Relaxed surfaces of Hf2MoTl (Fm-3m)

Miller indices refer to the conventional cell with roughly a = 6.9 Å. A slab's termination, or an adsorbate's site, needn't be the most stable one. Unless it was free, the lattice is the bulk crystal's, which may come from another functional.

A (110) slab (8 Hf, 4 Mo and 4 Tl atoms), relaxed in RPBE:
16
Lattice="4.8916 0 0 0 6.9177 0 0 0 22.3374" pbc="T T F"
Tl 0 3.459 6.797
Mo 0 0 7.591
Hf 2.446 1.705 7.654
Hf 2.446 5.213 7.654
Hf 0 1.717 9.73
Hf 0 5.201 9.73
Mo 2.446 3.459 9.886
Tl 2.446 0 10.216
Tl 0 3.459 12.122
Mo 0 0 12.451
Hf 2.446 1.742 12.607
Hf 2.446 5.176 12.607
Hf 0 1.754 14.684
Mo 2.446 3.459 14.747
Hf 0 5.164 14.684
Tl 2.446 0 15.541

A (110) slab with H added as an adsorbate (1 H, 16 Hf, 8 Mo and 8 Tl atoms), relaxed in RPBE with the first 16 atoms held:
33
Lattice="4.8916 6.9177 0 -4.8916 6.9177 0 0 0 22.3374" pbc="T T F"
Tl 0 3.459 5.547
Tl 0 10.377 5.547
Mo 0 0 6.341
Mo 0 6.918 6.341
Hf -2.446 5.213 6.404
Hf 2.446 5.213 6.404
Hf -2.446 8.623 6.404
Hf 2.446 8.623 6.404
Hf 0 1.717 8.48
Hf 0 5.201 8.48
Hf 0 8.635 8.48
Hf 0 12.119 8.48
Mo -2.446 3.459 8.636
Mo 2.446 3.459 8.636
Tl -2.446 6.918 8.966
Tl 2.446 6.918 8.966
Tl -0.002 3.459 10.887
Tl -0.08 10.377 10.903
Mo -0.011 6.916 11.186
Mo 4.881 6.92 11.186
Hf -2.475 5.162 11.343
Hf 2.417 8.674 11.343
Hf 2.418 5.214 11.352
Hf -2.474 8.621 11.352
Hf 0.008 8.652 13.435
Hf 0.008 12.101 13.435
Hf -0.025 1.76 13.468
Mo 2.431 3.459 13.451
Hf -0.025 5.157 13.468
Mo 2.374 10.377 13.491
Tl -2.45 6.941 14.288
Tl 2.442 6.895 14.288
H 0.815 3.459 14.487

A (110) slab with H added as an adsorbate (1 H, 16 Hf, 8 Mo and 8 Tl atoms), relaxed in RPBE with the first 16 atoms held:
33
Lattice="4.8916 6.9177 0 -4.8916 6.9177 0 0 0 22.3374" pbc="T T F"
Tl 0 3.459 5.547
Tl 0 10.377 5.547
Mo 0 0 6.341
Mo 0 6.918 6.341
Hf -2.446 5.213 6.404
Hf 2.446 5.213 6.404
Hf -2.446 8.623 6.404
Hf 2.446 8.623 6.404
Hf 0 1.717 8.48
Hf 0 5.201 8.48
Hf 0 8.635 8.48
Hf 0 12.119 8.48
Mo -2.446 3.459 8.636
Mo 2.446 3.459 8.636
Tl -2.446 6.918 8.966
Tl 2.446 6.918 8.966
Tl 0 3.46 10.885
Tl 0 10.378 10.879
Mo 0 6.941 11.17
Mo 0 13.815 11.171
Hf -2.444 5.181 11.357
Hf 2.444 5.181 11.357
Hf -2.448 8.657 11.356
Hf 2.448 8.657 11.356
Hf 0 1.698 13.43
Hf 0 5.224 13.43
Hf 0 8.691 13.435
Hf 0 12.065 13.436
Mo -2.443 10.378 13.501
Mo 2.443 10.378 13.501
Tl -2.446 6.92 14.299
Tl 2.446 6.92 14.299
H 0 3.461 14.513

A (110) slab with N added as an adsorbate (16 Hf, 8 Mo, 1 N and 8 Tl atoms), relaxed in RPBE with the first 16 atoms held:
33
Lattice="4.8916 6.9177 0 -4.8916 6.9177 0 0 0 22.3374" pbc="T T F"
Tl 0 3.459 5.547
Tl 0 10.377 5.547
Mo 0 0 6.341
Mo 0 6.918 6.341
Hf -2.446 5.213 6.404
Hf 2.446 5.213 6.404
Hf -2.446 8.623 6.404
Hf 2.446 8.623 6.404
Hf 0 1.717 8.48
Hf 0 5.201 8.48
Hf 0 8.635 8.48
Hf 0 12.119 8.48
Mo -2.446 3.459 8.636
Mo 2.446 3.459 8.636
Tl -2.446 6.918 8.966
Tl 2.446 6.918 8.966
Tl -0.019 3.459 10.881
Tl 0.101 10.377 10.923
Mo -0.003 0.016 11.153
Mo -0.003 6.902 11.153
Hf 2.478 5.148 11.311
Hf -2.414 8.688 11.311
Hf -2.437 5.251 11.38
Hf 2.454 8.584 11.38
Hf -0.007 8.622 13.434
Hf -0.007 12.131 13.434
Hf 0.036 1.778 13.534
Hf 0.036 5.14 13.534
Mo -2.259 10.377 13.464
Mo 2.305 10.377 13.498
Tl -2.424 6.948 14.254
Tl 2.468 6.887 14.254
N -0.807 3.459 14.352

A (110) slab with N added as an adsorbate (16 Hf, 8 Mo, 1 N and 8 Tl atoms), relaxed in RPBE with the first 16 atoms held:
33
Lattice="4.8916 6.9177 0 -4.8916 6.9177 0 0 0 22.3374" pbc="T T F"
Tl 0 3.459 5.547
Tl 0 10.377 5.547
Mo 0 0 6.341
Mo 0 6.918 6.341
Hf -2.446 5.213 6.404
Hf 2.446 5.213 6.404
Hf -2.446 8.623 6.404
Hf 2.446 8.623 6.404
Hf 0 1.717 8.48
Hf 0 5.201 8.48
Hf 0 8.635 8.48
Hf 0 12.119 8.48
Mo -2.446 3.459 8.636
Mo 2.446 3.459 8.636
Tl -2.446 6.918 8.966
Tl 2.446 6.918 8.966
Tl 0.006 3.482 10.881
Tl -0.006 10.399 10.881
Mo -0.028 6.868 11.181
Mo 0.028 13.786 11.181
Hf -2.446 5.24 11.379
Hf 2.446 5.201 11.446
Hf -2.446 8.648 11.381
Hf 2.446 8.585 11.375
Hf 0.015 1.725 13.397
Hf -0.015 8.643 13.397
N -2.446 4.908 13.509
Hf -0.244 5.205 13.512
Hf 0.244 12.123 13.512
Mo 2.446 3.497 13.551
Mo 2.446 9.821 13.796
Tl 2.446 6.809 14.254
Tl -2.446 7.418 14.742
